Relaxed structures: Au3V on amorphous ZrO2

The learned potential PET-MAD made the oxide and the electrode by melting and quenching. DFT then relaxed the atoms toward forces of 0.1 eV/Å.

A periodic stack of oxide and electrode (Au56O84V19Zr42), relaxed in r2SCAN:
201
Lattice="10.5 0 0 0 10.5 0 0 0 27.1605" pbc="T T T"
O 0.629 9.71 0.009
Zr 2.14 2.814 0.061
Zr 2.079 8.453 0.249
Zr 9.743 0.648 0.365
O 3.52 4.328 0.444
Zr 7.435 3.106 0.555
Zr 9.895 5.786 0.617
O 3.807 6.844 0.797
O 3.299 1.429 1.047
O 1.06 6.861 1.022
O 5.905 9.769 0.979
O 0.958 4.268 1.087
O 6.487 7.238 1.193
O 6.013 4.529 1.536
O 0.729 1.64 1.606
O 6.012 1.878 1.589
O 8.693 4.472 1.647
O 8.636 9.637 1.613
O 3.178 9.347 1.681
Zr 2.513 5.544 1.837
O 8.579 1.746 1.88
Zr 4.809 8.141 2.135
O 9.164 6.935 2.179
Zr 7.079 0.221 2.524
Zr 2.318 0.577 2.655
Zr 7.372 6.012 2.7
Zr 10.162 2.782 3.049
Zr 5.382 3.27 3.172
O 0.839 9.445 3.203
O 3.511 4.439 3.257
O 2.926 7.046 3.309
Zr 9.486 8.539 3.406
O 5.518 6.748 3.492
O 3.844 1.907 3.601
O 5.687 9.417 3.565
O 0.399 4.535 3.723
O 7.015 4.354 3.947
O 6.325 1.513 4.132
O 1.326 1.85 4.073
O 8.282 10.039 4.162
O 3.193 10.065 4.188
O 7.84 7.414 4.253
O 9.358 2.008 4.693
O 0.247 7.323 4.816
Zr 1.988 8.512 4.812
Zr 4.104 5.989 4.879
Zr 4.613 0.597 5.098
Zr 2.728 3.236 5.077
O 4.82 3.964 5.24
Zr 6.205 8.171 5.229
Zr 0.235 5.307 5.544
O 4.006 7.986 5.507
O 2.383 5.353 5.644
Zr 7.822 0.981 5.744
O 8.846 5.006 5.918
O 5.904 6.293 6.027
O 1.23 9.893 6.005
Zr 0.496 1.242 6.141
Zr 6.943 4.488 6.085
O 6.184 10.078 6.088
O 3.316 1.664 6.159
O 0.96 3.314 6.165
O 6.958 2.569 6.545
O 9.321 0.582 6.918
Au 7.864 7.81 8.665
Au 0.301 8.771 8.836
Au 1.89 3.947 8.895
Au 2.414 6.713 8.948
Au 4.595 4.592 8.999
Au 7.365 5.089 9.04
Au 5.12 7.375 9.02
Au 1.096 1.214 9.067
Au 3.885 1.842 9.08
Au 10.174 5.954 9.144
Au 2.984 9.583 9.13
Au 5.731 10.189 9.068
Au 6.743 2.313 9.205
Au 9.5 3.227 9.18
Au 8.492 10.437 9.579
V 9.203 8.001 10.955
V 0.897 7.342 11.345
Au 6.429 8.613 11.336
Au 0.649 4.196 11.389
V 0.46 9.73 11.364
Au 9.445 1.694 11.537
Au 5.971 5.857 11.502
Au 3.591 8.004 11.47
V 6.675 1.012 11.648
Au 4.602 3.107 11.558
Au 1.866 1.64 11.739
Au 4.154 0.215 11.868
Au 3.098 5.402 12.082
Au 7.253 3.605 12.436
Au 9.109 5.75 12.388
V 8.472 9.88 12.418
V 10.187 8.368 13.281
Au 2.247 9.319 13.477
V 5.533 1.827 13.637
V 7.618 7.512 13.589
Au 1.975 3.39 13.837
Au 9.733 3.353 13.768
Au 4.901 7.079 13.785
Au 0.058 0.581 13.943
V 7.816 1.341 13.894
Au 6.024 9.761 13.93
Au 1.169 6.321 13.988
Au 4.423 4.335 14.556
Au 6.951 5.223 14.871
V 9.123 6.827 15.149
V 8.527 9.384 15.087
Au 0.722 8.662 15.728
Au 3.727 1.878 15.794
Au 3.82 9.623 15.772
Au 6.511 2.503 15.999
V 0.95 2.394 16.122
Au 6.59 7.72 16.125
Au 1.936 4.859 16.208
Au 8.942 3.929 16.25
Au 3.789 6.901 16.267
V 1.332 0.64 16.401
V 6.719 10.39 16.389
Au 9.057 1.071 16.544
V 4.456 4.264 17.236
V 8.984 8.724 17.32
Au 8.341 6.143 17.874
Au 0.642 7.016 17.913
Au 0.131 4.366 18.341
Au 5.34 1.63 18.425
Au 2.7 2.789 18.391
Au 6.824 3.936 18.409
Au 5.537 6.4 18.477
Au 5.549 9.258 18.468
Au 2.989 10.483 18.491
V 2.895 5.625 18.609
Au 0.188 1.665 18.726
V 3.129 7.827 18.736
Au 0.423 9.504 19.071
Au 8.088 10.279 19.152
V 8.95 7.755 19.727
O 2.194 5.522 20.406
O 3.398 7.926 20.566
O 7.407 7.405 20.78
O 7.786 1.427 20.914
O 10.163 7.022 20.999
O 0.219 2.753 21.198
O 8.878 4.506 21.157
Zr 0.357 4.959 21.172
Zr 7.012 5.327 21.166
O 3.973 0.986 21.261
O 5.087 5.295 21.337
Zr 2.042 1.833 21.409
O 1.655 10.093 21.643
Zr 5.93 1.488 21.827
Zr 3.735 9.525 21.783
Zr 3.484 6.181 21.858
O 2.917 3.501 21.958
O 5.848 9.927 22.01
Zr 8.774 2.639 22.106
O 6.796 3.467 22.212
Zr 0.306 8.618 22.272
O 8.776 9.336 22.418
Zr 6.937 8.266 22.557
O 1.823 7.364 22.763
O 4.761 7.808 22.946
O 7.216 6.229 23.071
O 0.473 4.612 23.166
O 1.993 1.754 23.499
O 4.988 2.288 23.505
O 7.38 1.341 23.552
O 9.839 1.716 23.677
O 3.126 5.451 23.714
O 3.316 9.823 23.729
O 10.043 7.12 23.874
Zr 3.318 3.368 23.986
O 8.499 3.997 24.116
O 0.294 9.78 24.135
Zr 8.781 10.421 24.16
Zr 1.309 6.097 24.419
Zr 6.561 3.224 24.512
O 7.651 8.407 24.529
Zr 8.487 6.244 24.726
Zr 1.903 0.309 24.889
Zr 4.25 8.396 24.907
Zr 10.282 3.225 24.956
O 4.893 4.311 25.156
O 1.748 3.945 25.394
O 2.453 7.44 25.595
O 5.632 9.768 25.604
O 3.415 1.875 25.722
O 10.168 5.304 25.752
O 5.63 7.161 25.864
O 0.749 1.608 26.097
O 6.295 2.058 26.206
O 3.225 9.803 26.24
O 8.436 10.276 26.182
O 7.128 4.647 26.27
O 9.053 2.555 26.568
O 8.576 7.084 26.634
Zr 7.135 8.596 26.692
Zr 4.836 0.773 26.86
Zr 5.217 5.405 26.86

A periodic stack of oxide and electrode (Au56O84V19Zr42), relaxed in r2SCAN:
201
Lattice="10.5 0 0 0 10.5 0 0 0 26.9031" pbc="T T T"
Zr 6.995 8.433 0.061
Zr 8.248 1.754 0.287
Zr 4.666 0.079 0.357
O 6.856 0.134 0.466
Zr 4.222 3.378 0.661
O 7.852 3.663 1.05
O 0.969 5.289 0.959
O 2.347 2.587 1.115
O 5.168 8.732 1.112
O 6.491 6.607 1.168
Zr 10.405 6.865 1.167
O 8.621 8.473 1.375
O 2.86 10.292 1.408
O 10.304 2.771 1.468
O 5.085 1.688 1.78
O 2.704 7.487 1.891
O 0.515 0.024 2.011
O 4.552 4.88 1.997
Zr 4.651 7.141 2.325
O 8.307 1.398 2.419
O 9.22 5.654 2.517
Zr 9.092 9.931 2.63
Zr 1.406 1.925 2.753
Zr 8.871 3.615 2.838
Zr 2.076 9.018 2.997
O 0.106 7.906 3.089
Zr 6.283 1.179 3.478
O 7.23 9.868 3.648
O 6.799 3.277 3.731
O 4.096 8.703 3.658
O 3.056 2.934 3.762
O 0.128 3.039 3.925
Zr 4.625 4.429 3.977
O 2.001 0.458 4.138
O 5.756 6.293 4.064
O 3.229 5.842 4.22
Zr 9.474 6.572 4.317
O 9.811 10.108 4.544
O 4.713 0.687 4.707
O 8.788 4.603 4.797
O 8.11 7.717 5.253
O 1.969 8.574 5.252
O 7.281 1.302 5.38
O 0.442 5.937 5.486
Zr 3.255 2.052 5.585
O 4.944 3.246 5.626
Zr 4.082 9.362 5.573
Zr 7.997 9.938 5.695
Zr 7.298 3.363 5.853
Zr 0.176 3.709 5.865
Zr 2.43 6.22 5.945
Zr 6.263 6.943 5.924
Zr 0.91 10.322 5.986
O 1.126 1.865 6.101
O 2.28 4.212 6.195
O 4.244 7.334 6.262
O 6.635 5.162 6.515
O 6.101 9.234 6.464
O 2.96 0.167 6.584
O 9.057 2.909 6.662
O 9.582 9.912 7.007
V 6.624 9.671 8.369
V 8.666 9.561 8.605
Au 5.472 2.767 8.735
Au 9.83 6.625 8.71
Au 7.919 1.607 8.9
Au 7.129 7.173 8.876
Au 1.216 8.762 8.941
Au 0.941 1.051 9.015
Au 2.799 3.314 9.031
Au 0.1 3.898 9.002
Au 2.008 6.121 9.048
Au 3.961 0.473 9.082
Au 7.866 4.411 9.085
Au 4.754 5.465 9.07
Au 4.168 8.194 9.089
Au 9.467 0.647 11.073
Au 7.532 9.117 11.063
Au 6.165 4.109 11.317
Au 1.929 10.207 11.308
Au 3.982 2.206 11.4
Au 1.129 2.75 11.391
Au 8.414 6.114 11.354
Au 6.737 1.311 11.486
V 3.315 5.594 11.523
Au 5.737 6.989 11.542
Au 4.738 9.743 11.538
V 8.821 3.368 11.555
V 2.956 7.361 11.612
Au 10.257 8.345 11.602
Au 0.64 5.666 11.666
V 7.876 4.434 13.426
Au 0.247 0.902 13.469
Au 2.83 3.735 13.496
Au 8.032 7.766 13.503
V 8.068 2.203 13.632
Au 5.213 5.192 13.638
Au 3.255 0.775 13.736
V 5.596 2.454 13.661
Au 0.006 3.776 13.692
Au 1.67 8.91 13.751
V 5.888 0.273 13.927
Au 4.995 8.249 13.971
Au 0.064 6.708 14.318
Au 2.844 6.501 14.355
Au 8.477 10.202 14.66
Au 6.695 6.376 15.638
Au 1.836 2.322 15.678
Au 6.667 3.559 15.841
Au 9.131 4.907 15.845
Au 9.454 2.132 15.944
V 3.368 9.437 15.905
V 1.394 4.969 16.044
Au 0.605 10.254 15.983
V 4.616 1.06 16.072
Au 4.085 4.668 16.076
V 6.8 1.016 16.21
V 6.178 9.145 16.192
Au 8.966 7.981 16.261
V 1.739 7.829 16.503
V 4.408 7.452 16.754
Au 2.653 0.697 17.894
V 2.67 6.31 17.904
Au 10.414 6.223 17.967
Au 2.607 3.533 18.121
V 5.071 9.767 18.115
Au 7.983 9.91 18.126
Au 6.753 7.454 18.281
Au 10.445 1.023 18.407
Au 7.865 2.148 18.375
Au 7.795 4.925 18.389
Au 5.111 1.98 18.468
Au 0.232 8.853 18.453
Au 5.033 5.364 18.601
Au 10.4 3.66 18.667
V 2.91 8.708 18.789
O 2.589 6.921 19.813
O 4.664 8.884 19.878
O 5.232 3.404 20.275
O 10.31 6.683 20.534
O 8.585 8.941 20.654
Zr 1.312 5.439 20.75
O 2.374 9.584 20.774
O 10.354 0.623 21.043
O 8.39 2.498 20.968
O 1.986 3.402 20.992
Zr 4.311 6.972 20.979
Zr 8.223 0.33 21.079
Zr 7.031 3.989 21.093
Zr 0.115 2.633 21.58
Zr 4.287 10.215 21.573
Zr 3.916 3.53 21.793
O 5.495 5.641 21.799
Zr 9.004 7.362 21.826
O 6.365 10.452 21.78
O 3.631 1.561 21.984
O 7.978 5.482 22.095
O 2.924 5.6 22.113
O 0.117 4.649 22.214
Zr 1.061 9.993 22.24
O 4.474 8.321 22.505
O 6.035 3.277 22.731
O 0.021 8.381 22.785
O 7.167 8.072 23.007
O 8.684 0.189 23.109
O 1.126 1.482 23.09
O 9.411 2.744 23.252
O 2.914 9.995 23.279
Zr 6.577 6.27 23.665
O 5.214 0.831 23.924
O 3.647 3.401 23.889
O 9.226 6.62 23.884
Zr 6.903 9.988 23.926
Zr 9.523 4.593 24.072
Zr 3.071 1.336 24.297
O 4.555 6.446 24.383
Zr 2.81 5.349 24.517
Zr 3.749 8.436 24.493
Zr 9.912 1.298 24.599
Zr 5.962 2.706 24.65
O 7.477 4.572 24.654
O 2.112 7.319 24.698
O 0.501 9.981 24.68
O 0.877 4.743 24.888
Zr 10.092 8.135 24.949
O 7.553 1.523 25.139
O 8.335 9.063 25.32
O 5.551 9.198 25.425
O 1.455 1.721 25.649
O 6.79 6.894 25.579
O 9.594 3.112 25.794
O 3.106 10.056 25.783
O 4.38 1.843 26.034
O 5.76 3.954 26.331
O 3.003 4.446 26.297
O 9.202 6.295 26.537
O 9.753 0.599 26.666
Zr 0.952 3.645 26.774
Zr 7.332 5.311 26.782
O 0.571 8.424 26.82
Zr 1.258 10.355 26.823

A periodic stack of oxide and electrode (Au56O84V19Zr42), relaxed in r2SCAN:
201
Lattice="10.5 0 0 0 10.5 0 0 0 27.2258" pbc="T T T"
O 3.654 3.158 0.13
O 8.928 4.251 0.141
Zr 1.249 5.61 0.138
Zr 7.596 2.596 0.195
Zr 3.726 8.356 0.242
O 4.45 10.235 0.152
O 0.35 0.766 0.363
Zr 1.714 2.286 0.588
O 8.191 0.739 0.796
O 5.699 1.799 0.846
O 4.57 6.49 0.893
O 6.439 8.546 0.884
O 6.506 4.396 1.027
O 2.061 7.336 1.212
O 7.83 6.577 1.431
O 1.507 4.134 1.507
O 10.358 6.134 1.648
Zr 4.755 3.714 1.705
O 9.063 9.068 1.815
O 2.999 1.169 1.873
Zr 8.724 4.876 2.113
Zr 4.897 0.33 2.171
Zr 9.617 0.701 2.236
O 8.428 2.705 2.323
O 4 8.875 2.282
Zr 0.398 7.891 2.538
O 0.675 2.05 2.709
Zr 7.363 8.1 2.784
O 3.513 4.878 2.939
O 0.727 9.897 2.881
Zr 3.798 6.94 2.985
O 5.069 2.369 3.158
O 5.851 6.749 3.203
O 6.585 10.092 3.187
Zr 1.475 4.058 3.637
Zr 2.03 0.772 3.658
O 9.935 4.257 3.744
O 1.846 7.378 3.884
O 9.354 7.411 3.866
O 7.377 4.677 3.963
O 8.957 0.815 4.208
O 3.912 0.207 4.338
O 2.613 2.627 4.424
Zr 8.401 2.901 4.466
O 7.153 8.21 4.869
Zr 6.168 5.987 5.106
O 4.159 6.913 5.065
Zr 4.644 2.653 5.171
Zr 7.056 10.339 5.174
O 6.68 1.89 5.264
O 1.665 5.04 5.347
O 1.425 0.306 5.613
O 5.149 4.431 5.751
Zr 2.262 6.805 5.848
Zr 8.992 7.647 5.838
O 9.566 2.51 6.118
O 8.788 9.703 6.258
O 7.735 6.225 6.423
O 5.549 9.883 6.391
Zr 3.587 10.309 6.356
Zr 10.184 0.698 6.469
O 0.375 7.607 6.585
O 3.903 1.696 6.747
O 2.685 8.588 7.017
V 1.272 8.361 8.238
Au 2.853 5.355 8.308
Au 9.149 3.176 8.577
Au 7.884 5.773 8.698
Au 5.571 10.008 8.691
Au 0.145 5.648 8.843
Au 0.82 0.333 8.996
Au 1.349 3.035 9.048
Au 5.375 4.468 9.029
Au 6.705 2.11 9.139
Au 4.742 7.254 9.206
Au 8.525 0.034 9.273
Au 3.9 1.861 9.431
V 2.091 7.213 10.004
Au 9.873 8.1 10.051
Au 3.095 9.687 10.12
Au 7.144 8.233 10.221
V 7.974 4.094 10.847
Au 3.141 4.182 10.858
Au 9.928 2.025 11.035
Au 5.928 0.203 11.222
V 8.508 5.976 11.254
V 5.687 3.121 11.525
Au 5.856 5.853 11.491
Au 0.767 5.545 11.632
Au 3.848 7.679 12.027
V 1.209 8.184 12.008
Au 1.297 0.235 12.114
Au 9.07 9.8 12.226
Au 3.747 1.495 12.458
Au 7.669 1.818 12.659
Au 1.475 3.089 12.862
Au 7.106 7.936 13.003
Au 9.417 4.156 13.222
Au 3.998 4.25 13.415
V 6.71 4.288 13.417
Au 9.738 7.057 13.533
Au 5.273 10.099 13.742
V 10.026 1.403 13.925
V 1.985 6.222 14.017
Au 2.704 8.788 14.297
Au 5.002 6.588 14.389
V 0.078 9.57 14.491
V 5.729 2.306 14.557
V 1.696 0.922 14.717
Au 7.718 0.369 15.092
Au 7.735 6.07 15.28
Au 8.182 3.102 15.532
V 2.725 5.544 15.535
Au 0.522 3.384 15.585
Au 3.278 2.851 15.716
V 5.614 4.19 15.719
Au 6.353 8.639 15.772
Au 0.377 6.879 16.024
Au 3.929 10.492 16.129
V 9.946 0.945 16.466
V 1.256 9.547 16.529
Au 8.999 8.926 16.662
V 1.686 1.253 17.12
Au 4.729 6.909 17.167
Au 5.344 1.973 17.46
Au 8.993 4.902 17.588
Au 1.11 4.804 18.017
Au 3.75 4.532 18.111
V 7.738 0.496 18.193
V 7.855 2.372 18.233
Au 6.41 4.743 18.223
Au 7.309 7.345 18.243
Au 2.313 7.292 18.306
Au 5.426 9.429 18.38
Au 10.069 7.291 18.703
Au 0.045 2.397 18.838
Au 10.492 10.118 18.857
Au 2.795 9.852 18.977
Au 2.958 2.12 19.172
O 7.539 0.199 20.127
O 7.292 2.783 20.138
Zr 5.773 1.341 20.285
O 4.791 6.559 20.652
O 2.357 4.808 20.915
O 7.169 8.177 21.066
O 4.489 2.683 21.2
O 10.347 3.154 21.227
O 0.727 7.117 21.218
Zr 4.255 4.794 21.367
Zr 5.068 8.335 21.387
O 9.01 5.336 21.459
O 10.42 10.159 21.466
O 4.983 10.475 21.565
Zr 8.4 9.819 21.72
Zr 8.286 3.411 21.757
Zr 0.647 5.17 21.806
Zr 1.387 8.793 21.997
O 6.477 4.81 22.217
O 2.273 0.246 22.339
Zr 7.663 6.594 22.339
O 8.808 1.449 22.466
Zr 0.568 1.549 22.468
O 3.323 8.162 22.643
Zr 3.941 1.37 22.914
O 2.273 2.669 22.912
O 9.036 8.114 22.857
O 6.102 2.079 23.068
O 5.928 7.664 23.176
O 4.083 4.997 23.377
O 7.305 10.054 23.381
O 1.671 5.84 23.502
O 0.227 3.833 23.705
O 7.989 3.526 23.847
O 0.973 8.387 23.981
O 8.607 5.929 24.129
Zr 5.819 4.013 24.151
O 0.202 0.758 24.261
Zr 7.647 1.428 24.289
O 4.584 0.129 24.512
Zr 2.263 4.066 24.478
Zr 2.779 7.33 24.498
O 4.045 2.821 24.627
Zr 5.974 9.058 24.674
Zr 9.559 7.59 24.765
Zr 9.456 4.226 25.236
O 6.277 5.266 25.598
O 6.324 2.546 25.694
O 4.684 7.785 25.691
O 7.522 7.885 25.741
O 6.961 0.022 25.827
O 8.865 2.263 25.807
Zr 0.963 10.341 25.81
O 2.699 5.801 25.871
O 10.38 6.135 25.942
O 2.444 1.207 26.148
O 2.283 8.731 26.06
O 1.052 3.721 26.203
O 9.816 9.097 26.176
Zr 4.558 1.486 26.259
Zr 6.361 6.423 27.185
Zr 8.042 9.405 27.164

A periodic stack of oxide and electrode (Au56O84V19Zr42), relaxed in r2SCAN:
201
Lattice="10.5 0 0 0 10.5 0 0 0 27.469" pbc="T T T"
O 5.194 2.386 0.093
O 3.134 0.409 0.387
Zr 7.501 5.538 0.44
Zr 4.51 7.224 0.445
Zr 9.509 9.016 0.484
Zr 10.461 4.013 0.643
O 9.122 2.285 0.746
O 5.479 9.075 0.688
O 1.659 2.68 0.765
O 2.696 8.161 1.043
O 0.612 10.422 1.171
Zr 7.082 2.087 1.26
O 7.986 7.859 1.298
O 1.334 5.154 1.419
O 5.827 6.102 1.535
O 3.732 3.95 1.729
O 0.054 7.802 1.665
O 6.923 3.97 1.796
O 8.477 10.319 1.837
O 9.003 5.322 1.984
O 5.787 0.825 2.129
Zr 2.721 9.816 2.196
Zr 6.668 9.336 2.427
Zr 10.019 1.17 2.525
Zr 1.783 6.782 2.49
O 10.469 3.207 2.749
O 3.933 6.867 2.795
Zr 2.163 3.238 2.929
Zr 4.884 4.959 3.066
Zr 9.078 7.196 3.092
O 1.827 1.081 3.161
O 8.07 2.012 3.231
O 4.545 9.52 3.323
Zr 8.383 4.057 3.53
O 7.062 7.826 3.715
O 2.078 8.682 3.694
O 2.48 5.053 3.76
O 4.235 2.848 3.858
O 0.427 6.676 3.961
O 6.48 4.354 4.21
Zr 5.05 1.051 4.298
O 6.937 10.37 4.343
O 10.051 0.892 4.513
O 9.397 8.648 4.484
O 8.652 5.768 4.595
Zr 4.063 7.821 4.746
O 1.693 2.968 5.135
O 4.564 5.718 5.058
Zr 1.586 0.913 5.265
Zr 8.16 1.338 5.322
O 3.513 0.456 5.369
O 8.791 3.334 5.536
O 6.196 2.062 5.714
Zr 0.422 7.843 5.705
Zr 7.545 8.595 5.654
Zr 2.352 4.962 5.798
O 2.49 7.164 5.853
O 5.553 8.351 5.957
Zr 5.634 4.091 6.064
O 0.966 9.724 6.234
Zr 8.973 5.251 6.545
O 0.514 5.566 6.468
O 8.158 10.283 6.59
O 8.991 7.362 6.651
O 3.758 3.983 6.828
O 7.005 5.064 7.028
Au 0.852 0.076 8.548
Au 2.663 8.397 8.689
Au 8.598 10.361 8.728
Au 3.589 0.475 8.756
Au 5.458 8.733 8.837
Au 4.192 3.256 9.025
Au 6.194 1.141 9.092
Au 4.154 6.095 9.12
Au 9.88 2.536 9.315
Au 10.351 8.076 9.426
Au 1.727 4.455 9.514
Au 9.616 5.322 9.542
Au 7.328 3.547 9.621
Au 6.955 6.443 9.692
Au 1.792 1.811 10.61
V 10.003 0.149 10.913
Au 2.01 6.964 10.902
V 8.106 0.927 11.12
Au 5.335 4.545 11.28
Au 8.222 8.617 11.281
Au 4.469 1.902 11.448
V 2.883 9.811 11.401
Au 5.759 9.948 11.376
Au 4.763 7.474 11.516
Au 8.443 5.949 12.05
Au 9.941 2.518 12.235
Au 0.658 4.915 12.233
Au 0.307 8.5 12.42
Au 7.442 3.417 12.866
Au 3.342 5.564 12.933
V 2.629 3.037 12.996
Au 1.333 0.527 13.225
V 2.925 8.435 13.226
V 3.949 0.1 13.33
Au 9.095 0.116 13.556
Au 6.473 0.974 13.62
Au 6.11 5.839 13.694
V 4.659 3.264 13.822
Au 5.725 8.615 13.965
V 8.465 7.882 14.123
Au 1 6.641 14.362
Au 0.361 3.15 14.757
Au 8.996 5.259 14.761
Au 2.927 1.711 15.306
V 2.674 4.426 15.271
V 0.082 9.066 15.277
Au 3.984 6.791 15.519
V 7.846 9.463 15.567
Au 8.465 1.76 15.747
Au 2.761 9.518 15.683
Au 6.733 4.073 15.776
V 7.153 6.968 15.873
V 0.551 0.857 16.215
Au 5.534 1.49 16.182
V 4.138 4.003 16.431
V 9.653 7.532 16.638
Au 5.396 9.024 16.709
V 1.594 7.251 16.765
Au 0.138 4.954 16.982
V 9.472 10.244 17.372
Au 1.805 2.911 17.63
V 1.154 9.25 17.92
Au 8.213 5.724 18.118
Au 5.508 5.907 18.056
Au 3.763 0.307 18.262
Au 9.631 2.341 18.269
Au 2.775 5.408 18.334
Au 7.556 8.389 18.323
Au 7.083 0.572 18.364
Au 3.51 8.061 18.523
Au 6.991 3.261 18.599
Au 4.305 2.929 18.843
V 1.26 0.776 18.93
Au 0.373 6.994 19.111
Au 9.652 9.555 19.792
O 8.534 5.122 20.587
O 1.765 0.732 20.681
O 1.274 3.997 20.827
O 5.118 9.119 20.907
Zr 6.64 5.241 21.038
O 2.767 7.735 20.985
Zr 3.927 0.339 21.221
O 4.518 5.459 21.264
O 4.034 2.307 21.511
Zr 3.108 3.996 21.539
O 0.195 6.572 21.543
O 6.635 7.133 21.643
O 8.435 0.144 21.688
Zr 10.107 4.609 21.661
O 9.23 2.652 21.76
Zr 0.028 1.037 21.857
Zr 4.441 7.428 22.002
Zr 6.91 9.316 21.992
O 5.968 0.642 22.223
Zr 1.29 8.005 22.288
O 6.75 3.898 22.551
Zr 7.555 1.864 22.657
O 0.245 9.726 22.729
O 3.038 9.886 22.705
O 1.19 2.151 23.033
O 2.789 4.495 23.453
O 5.398 8.654 23.491
O 2.914 7.384 23.555
O 10.162 4.58 23.728
O 7.968 8.832 23.83
O 5.341 6.083 23.955
O 9.105 1.001 24.072
O 0.314 7.669 24.157
Zr 1.303 3.424 24.507
O 7.92 5.938 24.539
O 7.095 2.39 24.563
Zr 3.41 9.347 24.608
Zr 9.821 9.489 24.605
Zr 6.478 4.337 24.717
Zr 6.602 7.512 24.757
Zr 3.446 5.896 25.042
Zr 9.977 6.137 25.146
O 4.721 0.085 25.348
O 1.64 10.038 25.406
O 4.621 4.146 25.454
O 1.434 5.329 25.531
O 2.53 2.371 25.813
O 4.09 7.792 25.842
Zr 8.573 1.873 25.941
O 10.482 2.773 26.096
O 9.278 8.082 26.125
O 9.8 0.138 26.422
O 7.44 3.892 26.562
O 6.371 6.716 26.618
Zr 1.318 0.971 26.861
O 7.168 0.834 27.009
O 9.502 5.454 26.992
O 3.568 5.606 27.126
Zr 5.09 0.376 27.209
Zr 3.597 3.504 27.238
